Relaxed structures: CdI2 on WSe2

In the stack, the two sheets are strained by up to about 3% to share a cell.

The stack (Cd4I8Se14W7), relaxed in r2SCAN+rVV10:
33
Lattice="8.6244 0 0 4.3122 7.4689 0 0 0 24.4819" pbc="T T F"
Se 3.698 0.714 6.983
Se 9.242 1.777 6.984
Se 6.158 2.846 6.983
Se 3.08 3.91 6.985
Se 8.625 4.978 6.979
Se 5.542 6.046 6.982
Se 11.089 7.114 6.984
W 0 0.001 8.668
W 5.546 1.067 8.669
W 2.464 2.133 8.672
W 8.006 3.198 8.663
W 4.927 4.269 8.669
W 10.475 5.334 8.665
W 7.392 6.405 8.66
Se 8.621 4.978 10.334
Se 5.549 6.051 10.349
Se 3.702 0.707 10.352
Se 9.237 1.779 10.356
Se 6.159 2.851 10.354
Se 3.077 3.911 10.358
Se 11.089 7.108 10.355
I 2.463 1.417 14.048
I 6.78 1.414 14.047
I 4.618 5.143 14.049
I 8.94 5.153 14.066
Cd 0.31 0.171 15.755
Cd 4.622 0.171 15.756
Cd 2.468 3.905 15.756
Cd 6.778 3.903 15.756
I 4.623 2.659 17.458
I 8.934 2.659 17.459
I 6.777 6.394 17.458
I 11.092 6.395 17.46
